Relaxed structures: P21/c MoO2(10-1) on Pm-3m VRh3(110)

3 cells of MoO2(10-1) on 4 of VRh3(110), with [101] along [1-10]; the film is strained by +3.3% and −4.3% in the plane and −0.3% along its normal. The learned potential PET-MAD placed the film on the substrate, for up to three pairs of terminations. DFT then relaxed up to 6 Å on each side of the interface, with the rest of the substrate held and the rest of the film rigid, and the same atoms of each slab alone.

The interface (30 Mo, 60 O, 60 Rh and 20 V atoms), relaxed in r2SCAN+rVV10:
170
Lattice="0 5.3306 0 -15.0772 0 0 0 0 38.4" pbc="T T F"
Rh -13.192 1.286 6.695
Rh -9.423 1.286 6.695
Rh -5.653 1.286 6.695
Rh -1.884 1.286 6.695
Rh -13.189 4.041 6.695
Rh -9.42 4.041 6.695
Rh -5.651 4.041 6.695
Rh -1.881 4.041 6.695
V -15.073 0.002 7.852
V -11.304 0.002 7.852
V -7.534 0.002 7.852
V -3.765 0.002 7.852
Rh -11.307 2.666 7.977
Rh -7.538 2.666 7.977
Rh -3.769 2.666 7.977
Rh 0 2.666 7.977
Rh -13.192 1.337 9.273
Rh -9.423 1.337 9.273
Rh -5.654 1.337 9.273
Rh -1.884 1.337 9.273
Rh -13.194 3.992 9.275
Rh -9.425 3.992 9.275
Rh -5.656 3.992 9.275
Rh -1.886 3.992 9.275
Rh -11.307 0 10.608
Rh -7.538 0 10.608
Rh -3.769 0 10.608
Rh 0.001 0 10.608
V -15.074 2.667 10.553
V -11.304 2.667 10.553
V -7.535 2.667 10.553
V -3.766 2.667 10.553
Rh -13.193 1.333 11.905
Rh -9.423 1.333 11.905
Rh -5.654 1.333 11.905
Rh -1.885 1.333 11.905
Rh -13.193 3.998 11.905
Rh -9.423 3.998 11.905
Rh -5.654 3.998 11.905
Rh -1.885 3.998 11.905
V -11.308 0 13.238
V -7.539 0 13.238
V -3.769 0 13.238
V 0 0 13.238
Rh -11.308 2.665 13.238
Rh -7.539 2.665 13.238
Rh -3.769 2.665 13.238
Rh 0 2.665 13.238
Rh -1.858 1.326 14.538
Rh -1.859 4.005 14.542
Rh -13.204 1.335 14.602
Rh -9.457 1.329 14.575
Rh -5.65 1.334 14.567
Rh -13.204 3.998 14.599
Rh -9.457 3.997 14.58
Rh -5.65 3.996 14.569
V -3.792 2.667 15.831
Rh -7.526 5.329 15.839
Rh -3.763 0.001 15.853
V -11.355 2.668 15.91
V -7.5 2.667 15.928
Rh -11.38 5.329 15.931
Rh -15.047 0 15.96
V -14.965 2.669 15.969
Rh -1.863 1.388 17.111
Rh -1.866 3.954 17.12
Rh -9.421 1.31 17.214
Rh -9.409 4.029 17.234
Rh -5.587 1.348 17.268
Rh -5.588 3.986 17.277
Rh -13.35 1.316 17.519
Rh -13.348 4.023 17.517
V -7.416 0.015 18.382
V -3.491 0.017 18.395
Rh -11.21 2.667 18.397
V -11.275 5.325 18.352
Rh -7.65 2.646 18.503
V -0.28 0.009 18.596
Rh -3.705 2.656 18.554
Rh -0.168 2.669 18.77
O -2.037 0.021 19.685
O -2.178 2.667 19.897
O -11.944 0.016 19.994
O -6.754 0.004 20.032
O -12.167 2.645 20.088
O -6.9 2.672 20.299
Mo -13.484 1.244 20.508
Mo -13.47 4.08 20.496
Mo -8.27 4.109 20.722
Mo -8.223 1.232 20.806
Mo -3.288 1.23 20.84
Mo -3.34 4.124 20.757
O -14.497 2.675 21.601
O -9.461 2.674 21.587
O -4.409 2.685 21.717
O -14.594 5.304 21.659
O -9.551 5.317 21.66
O -4.502 5.323 21.809
O -1.958 4.008 22.088
O -11.976 1.292 22.233
O -1.837 1.288 22.155
O -12.158 4.01 22.15
O -6.934 1.268 22.311
O -7.113 4.033 22.27
Mo -10.877 2.763 23.032
Mo -5.821 2.779 23.12
Mo -0.749 2.767 23.058
Mo -10.94 5.185 23.141
Mo -0.784 5.18 23.159
Mo -5.89 5.183 23.266
O -14.83 1.33 24.124
O -9.815 1.328 24.106
O -4.808 1.338 24.167
O -14.737 3.943 24.238
O -9.723 3.949 24.2
O -4.703 3.948 24.278
O -2.185 2.637 24.435
O -12.223 2.639 24.474
O -7.194 2.634 24.497
O -2.279 5.256 24.542
O -7.291 5.249 24.626
O -12.326 5.251 24.583
Mo -13.401 1.399 25.48
Mo -8.375 1.399 25.48
Mo -3.35 1.399 25.48
Mo -13.332 3.81 25.604
Mo -8.306 3.81 25.604
Mo -3.28 3.81 25.604
O -14.367 5.292 26.596
O -9.342 5.292 26.596
O -4.316 5.292 26.596
O -14.437 2.578 26.708
O -9.411 2.578 26.708
O -4.386 2.578 26.708
O -11.947 1.268 26.835
O -6.922 1.268 26.835
O -1.896 1.268 26.835
O -11.852 3.897 26.949
O -6.827 3.897 26.949
O -1.801 3.897 26.949
Mo -10.809 0.034 27.878
Mo -5.783 0.034 27.878
Mo -0.758 0.034 27.878
Mo -10.858 2.453 27.966
Mo -5.832 2.453 27.966
Mo -0.806 2.453 27.966
O -14.847 3.927 29.056
O -9.821 3.927 29.056
O -4.795 3.927 29.056
O -14.804 1.219 29.153
O -9.779 1.219 29.153
O -4.753 1.219 29.153
O -12.262 2.549 29.442
O -7.237 2.549 29.442
O -2.211 2.549 29.442
O -12.195 5.228 29.373
O -7.17 5.228 29.373
O -2.144 5.228 29.373
Mo -13.382 1.151 30.333
Mo -8.356 1.151 30.333
Mo -3.33 1.151 30.333
Mo -13.42 3.95 30.259
Mo -8.394 3.95 30.259
Mo -3.368 3.95 30.259
O -13.693 2.577 31.564
O -8.667 2.577 31.564
O -3.641 2.577 31.564
O -13.459 5.186 31.715
O -8.434 5.186 31.715
O -3.408 5.186 31.715

The strained slab of P21/c MoO2(10-1) alone (30 Mo and 60 O atoms), relaxed in r2SCAN+rVV10:
90
Lattice="0 5.3306 0 -15.0772 0 0 0 0 25.6" pbc="T T F"
O -13.133 0.03 6.699
O -8.107 0.03 6.699
O -3.081 0.03 6.699
O -13.114 2.633 6.708
O -8.087 2.633 6.708
O -3.063 2.633 6.708
Mo -13.353 4.003 8.024
Mo -8.327 4.003 8.024
Mo -3.301 4.003 8.024
Mo -13.311 1.327 8.108
Mo -8.285 1.327 8.108
Mo -3.259 1.327 8.108
O -14.563 2.672 8.827
O -9.537 2.672 8.827
O -4.511 2.672 8.827
O -14.559 5.321 8.868
O -9.533 5.321 8.868
O -4.507 5.321 8.868
O -11.956 4.007 9.212
O -6.931 4.007 9.213
O -1.905 4.007 9.212
O -11.866 1.32 9.307
O -6.84 1.32 9.307
O -1.814 1.32 9.307
Mo -10.844 2.795 10.383
Mo -5.818 2.795 10.383
Mo -0.793 2.795 10.383
Mo -10.868 5.193 10.448
Mo -5.842 5.193 10.448
Mo -0.816 5.193 10.448
O -14.836 1.339 11.367
O -9.81 1.339 11.367
O -4.784 1.339 11.367
O -14.735 3.973 11.492
O -9.709 3.973 11.492
O -4.683 3.973 11.492
O -12.235 2.648 11.672
O -7.209 2.648 11.672
O -2.183 2.648 11.672
O -12.323 5.265 11.762
O -7.298 5.265 11.762
O -2.272 5.265 11.762
Mo -13.383 1.413 12.735
Mo -8.357 1.413 12.735
Mo -3.332 1.413 12.735
Mo -13.314 3.825 12.86
Mo -8.288 3.825 12.86
Mo -3.262 3.825 12.86
O -14.349 5.306 13.852
O -9.324 5.306 13.852
O -4.298 5.306 13.852
O -14.419 2.592 13.964
O -9.393 2.592 13.964
O -4.367 2.592 13.964
O -11.929 1.282 14.091
O -6.904 1.282 14.091
O -1.878 1.282 14.091
O -11.834 3.911 14.205
O -6.808 3.911 14.205
O -1.783 3.911 14.205
Mo -10.791 0.049 15.134
Mo -5.765 0.049 15.134
Mo -0.74 0.049 15.134
Mo -10.84 2.467 15.222
Mo -5.814 2.467 15.222
Mo -0.788 2.467 15.222
O -14.829 3.941 16.312
O -9.803 3.941 16.312
O -4.777 3.941 16.312
O -14.786 1.234 16.409
O -9.761 1.234 16.409
O -4.735 1.234 16.409
O -12.177 5.242 16.628
O -7.152 5.242 16.628
O -2.126 5.242 16.628
O -12.244 2.563 16.698
O -7.218 2.563 16.698
O -2.193 2.563 16.698
Mo -13.402 3.964 17.514
Mo -8.376 3.964 17.514
Mo -3.35 3.964 17.514
Mo -13.364 1.165 17.589
Mo -8.338 1.165 17.589
Mo -3.312 1.165 17.589
O -13.675 2.591 18.82
O -8.649 2.591 18.82
O -3.623 2.591 18.82
O -13.441 5.2 18.971
O -8.415 5.2 18.971
O -3.39 5.2 18.971

The interface (30 Mo, 60 O, 60 Rh and 20 V atoms), relaxed in r2SCAN+rVV10:
170
Lattice="0 5.3306 0 -15.0772 0 0 0 0 38.4" pbc="T T F"
Rh -11.308 5.327 6.64
Rh -7.539 5.327 6.64
Rh -3.769 5.327 6.64
Rh 0 5.327 6.64
V -11.308 2.665 6.787
V -7.539 2.665 6.787
V -3.769 2.665 6.787
V 0 2.665 6.787
Rh -13.192 1.345 7.801
Rh -9.423 1.345 7.801
Rh -5.653 1.345 7.801
Rh -1.884 1.345 7.801
Rh -13.194 3.982 7.803
Rh -9.424 3.982 7.803
Rh -5.655 3.982 7.803
Rh -1.886 3.982 7.803
V -11.308 0.002 9.19
V -7.539 0.002 9.19
V -3.769 0.002 9.19
V 0 0.002 9.19
Rh -11.308 2.664 9.203
Rh -7.539 2.664 9.203
Rh -3.77 2.664 9.203
Rh -0.001 2.664 9.203
Rh -13.193 1.328 10.523
Rh -9.424 1.328 10.523
Rh -5.654 1.328 10.523
Rh -1.885 1.328 10.523
Rh -13.193 4.001 10.524
Rh -9.424 4.001 10.524
Rh -5.655 4.001 10.524
Rh -1.885 4.001 10.524
Rh -11.308 0 11.855
Rh -7.539 0 11.855
Rh -3.769 0 11.855
Rh 0 0 11.855
V -11.308 2.665 11.855
V -7.539 2.665 11.855
V -3.769 2.665 11.855
V 0 2.665 11.855
Rh -13.193 1.333 13.188
Rh -9.423 1.333 13.188
Rh -5.654 1.333 13.188
Rh -1.885 1.333 13.188
Rh -13.193 3.998 13.188
Rh -9.423 3.998 13.188
Rh -5.654 3.998 13.188
Rh -1.885 3.998 13.188
Rh -11.313 2.663 14.521
Rh -3.773 2.665 14.493
Rh -0.001 2.664 14.507
V -15.074 0.002 14.557
V -11.333 0.006 14.604
V -7.53 0.003 14.566
Rh -7.535 2.667 14.551
V -3.753 5.328 14.553
Rh -9.43 1.336 15.844
Rh -5.62 1.339 15.845
Rh -1.931 1.33 15.802
Rh -13.184 3.998 15.838
Rh -9.436 3.997 15.84
Rh -5.624 3.992 15.848
Rh -1.935 4.001 15.796
Rh -13.18 1.336 15.855
Rh -7.477 0.014 17.069
V -7.513 2.656 17.102
Rh -0.043 5.316 17.054
V -0.048 2.655 17.224
Rh -11.278 5.325 17.193
Rh -3.792 5.327 17.198
V -11.278 2.67 17.253
V -3.791 2.657 17.261
Rh -1.815 1.337 18.392
Rh -13.303 4.003 18.414
Rh -9.302 4.008 18.446
Rh -1.808 3.97 18.381
Rh -13.369 1.306 18.456
Rh -9.349 1.323 18.494
Rh -5.58 1.344 18.581
Rh -5.605 4.003 18.589
O -7.647 3.971 19.722
O -7.787 1.329 19.842
O -2.733 1.293 20.133
O -12.361 3.95 20.14
O -2.691 3.996 20.133
O -12.509 1.322 20.222
Mo -4.116 2.676 20.438
Mo -4.143 5.281 20.448
Mo -13.86 2.747 20.681
Mo -8.937 2.76 20.703
Mo -13.788 5.21 20.787
Mo -8.876 5.223 20.782
O -15.021 1.315 21.627
O -5.041 1.326 21.615
O -5.071 3.955 21.645
O -10.003 1.33 21.703
O -0.034 3.964 21.662
O -10.076 3.976 21.792
O -7.583 2.66 22.089
O -7.443 5.274 22.149
O -2.639 2.637 22.215
O -12.711 2.657 22.278
O -12.524 5.271 22.314
O -2.441 5.286 22.295
Mo -1.356 1.411 23.036
Mo -11.405 1.43 23.125
Mo -6.382 1.43 23.097
Mo -11.466 3.83 23.242
Mo -6.413 3.835 23.177
Mo -1.438 3.844 23.161
O -5.352 5.313 24.128
O -0.324 5.309 24.128
O -5.26 2.606 24.246
O -0.224 2.606 24.214
O -10.385 5.316 24.165
O -10.283 2.603 24.277
O -7.778 1.291 24.445
O -12.777 1.288 24.51
O -2.723 1.291 24.501
O -7.864 3.906 24.545
O -12.878 3.905 24.621
O -2.83 3.906 24.601
Mo -13.964 0.053 25.489
Mo -8.938 0.053 25.489
Mo -3.912 0.053 25.489
Mo -13.894 2.465 25.614
Mo -8.869 2.465 25.614
Mo -3.843 2.465 25.614
O -14.93 3.946 26.606
O -9.904 3.946 26.606
O -4.879 3.946 26.606
O -15 1.233 26.718
O -9.974 1.233 26.718
O -4.948 1.233 26.718
O -12.51 5.253 26.844
O -7.484 5.253 26.844
O -2.459 5.253 26.844
O -12.415 2.551 26.959
O -7.389 2.551 26.959
O -2.363 2.551 26.959
Mo -11.372 4.019 27.887
Mo -6.346 4.019 27.887
Mo -1.32 4.019 27.887
Mo -11.42 1.107 27.976
Mo -6.395 1.107 27.976
Mo -1.369 1.107 27.976
O -10.384 2.582 29.066
O -5.358 2.582 29.066
O -0.332 2.582 29.066
O -10.341 5.204 29.163
O -5.316 5.204 29.163
O -0.29 5.204 29.163
O -12.758 3.883 29.382
O -7.732 3.883 29.382
O -2.707 3.883 29.382
O -12.825 1.204 29.452
O -7.799 1.204 29.452
O -2.773 1.204 29.452
Mo -13.982 2.604 30.268
Mo -8.957 2.604 30.268
Mo -3.931 2.604 30.268
Mo -13.945 5.136 30.342
Mo -8.919 5.136 30.342
Mo -3.893 5.136 30.342
O -14.256 1.232 31.573
O -9.23 1.232 31.573
O -4.204 1.232 31.573
O -14.022 3.84 31.725
O -8.996 3.84 31.725
O -3.97 3.84 31.725

The interface (30 Mo, 60 O, 60 Rh and 20 V atoms), relaxed in r2SCAN+rVV10:
170
Lattice="0 5.3306 0 -15.0772 0 0 0 0 40.32" pbc="T T F"
Rh -13.186 4.675 7.295
Rh -9.416 4.675 7.295
Rh -5.647 4.675 7.295
Rh -1.878 4.675 7.295
Rh -11.308 2.704 8.429
Rh -7.539 2.704 8.429
Rh -3.77 2.704 8.429
Rh 0 2.704 8.429
V -15.075 0.048 8.534
V -11.306 0.048 8.534
V -7.536 0.048 8.534
V -3.767 0.048 8.534
Rh -13.194 1.339 9.694
Rh -9.425 1.339 9.694
Rh -5.656 1.339 9.694
Rh -1.887 1.339 9.694
Rh -13.194 3.96 9.774
Rh -9.425 3.96 9.774
Rh -5.656 3.96 9.774
Rh -1.886 3.96 9.774
V -15.075 2.655 11.009
V -11.306 2.655 11.009
V -7.537 2.655 11.009
V -3.767 2.655 11.009
Rh -11.309 0.003 11.083
Rh -7.54 0.003 11.083
Rh -3.77 0.003 11.083
Rh -0.001 0.003 11.083
Rh -13.194 1.334 12.382
Rh -9.425 1.334 12.382
Rh -5.656 1.334 12.382
Rh -1.886 1.334 12.382
Rh -13.194 3.999 12.399
Rh -9.425 3.999 12.399
Rh -5.656 3.999 12.399
Rh -1.886 3.999 12.399
V -11.308 0 13.707
V -7.539 0 13.707
V -3.769 0 13.707
V 0 0 13.707
Rh -11.308 2.665 13.707
Rh -7.539 2.665 13.707
Rh -3.769 2.665 13.707
Rh 0 2.665 13.707
Rh -9.441 1.318 15.004
Rh -1.855 1.306 15.03
Rh -5.663 1.352 15.023
Rh -13.19 3.997 15.039
Rh -9.441 3.993 15.047
Rh -5.656 4.015 14.969
Rh -13.192 1.332 15.068
Rh -1.867 3.974 15.071
V -7.55 2.678 16.334
Rh -7.579 5.316 16.319
Rh -3.77 5.293 16.3
Rh -11.306 0.011 16.353
V -11.378 2.66 16.391
V -3.767 2.687 16.407
Rh -15.047 5.305 16.398
V -15.014 2.701 16.47
Rh -5.685 3.916 17.51
Rh -5.762 1.324 17.681
Rh -9.511 1.436 17.698
Rh -1.754 1.365 17.72
Rh -13.091 3.906 17.693
Rh -9.479 4.015 17.749
Rh -13.125 1.255 17.803
Rh -1.854 4 17.788
V -3.763 0.411 18.657
V -7.708 0.318 18.846
Rh -14.937 2.666 19.008
Rh -7.529 2.761 18.986
Rh -3.858 2.703 19.056
V -11.002 5.31 19.102
V -0.183 5.244 19.163
Rh -11.415 2.539 19.417
Rh -5.666 4.665 19.865
Rh -12.986 4.729 20.169
Rh -2.561 4.862 20.241
Rh -8.092 4.735 20.833
O -10.095 5.096 20.753
O -0.623 2.449 20.947
O -10.164 2.456 21.042
O -14.924 5.065 21.006
O -5.106 2.311 21.108
O -4.459 4.981 21.44
Mo -11.244 0.99 21.924
Mo -11.277 3.846 21.93
Mo -6.062 0.813 21.951
Mo -1.219 0.893 22.033
Mo -5.928 3.682 22.191
Mo -1.038 3.797 22.248
O -7.214 2.273 22.843
O -12.312 2.397 22.911
O -2.25 2.344 22.99
O -7.259 4.985 23.115
O -12.314 5.104 23.119
O -2.246 5.031 23.223
O -9.825 1.031 23.265
O -14.829 1.068 23.326
O -9.712 3.763 23.374
O -4.864 1.033 23.502
O -14.697 3.802 23.465
O -4.718 3.76 23.657
Mo -8.662 2.274 24.339
Mo -13.665 2.296 24.413
Mo -3.633 2.259 24.481
Mo -13.694 5.239 24.511
Mo -8.72 5.185 24.457
Mo -3.681 5.208 24.589
O -7.643 3.702 25.429
O -7.556 1.105 25.538
O -12.669 3.736 25.468
O -2.622 3.704 25.498
O -12.575 1.134 25.585
O -2.521 1.108 25.628
O -10.07 2.411 25.715
O -0.015 2.422 25.742
O -5.01 2.409 25.815
O -10.167 5.131 25.839
O -0.111 5.137 25.848
O -5.124 5.138 25.924
Mo -11.212 3.657 26.803
Mo -6.186 3.657 26.803
Mo -1.161 3.657 26.803
Mo -11.143 1.245 26.928
Mo -6.117 1.245 26.928
Mo -1.091 1.245 26.928
O -12.178 5.095 27.92
O -7.153 5.095 27.92
O -2.127 5.095 27.92
O -12.248 2.477 28.032
O -7.222 2.477 28.032
O -2.196 2.477 28.032
O -14.784 3.788 28.158
O -9.758 3.788 28.158
O -4.733 3.788 28.158
O -14.689 1.159 28.273
O -9.663 1.159 28.273
O -4.637 1.159 28.273
Mo -13.646 5.021 29.201
Mo -8.62 5.021 29.201
Mo -3.594 5.021 29.201
Mo -13.694 2.603 29.29
Mo -8.668 2.603 29.29
Mo -3.643 2.603 29.29
O -12.658 1.129 30.38
O -7.632 1.129 30.38
O -2.606 1.129 30.38
O -12.615 3.836 30.477
O -7.59 3.836 30.477
O -2.564 3.836 30.477
O -15.032 5.158 30.696
O -10.006 5.158 30.696
O -4.981 5.158 30.696
O -10.073 2.507 30.766
O -5.047 2.507 30.766
O -0.022 2.507 30.766
Mo -11.231 1.106 31.582
Mo -6.205 1.106 31.582
Mo -1.179 1.106 31.582
Mo -11.193 3.905 31.657
Mo -6.167 3.905 31.657
Mo -1.141 3.905 31.657
O -11.504 2.478 32.888
O -6.478 2.478 32.888
O -1.452 2.478 32.888
O -11.27 5.201 33.039
O -6.244 5.201 33.039
O -1.219 5.201 33.039
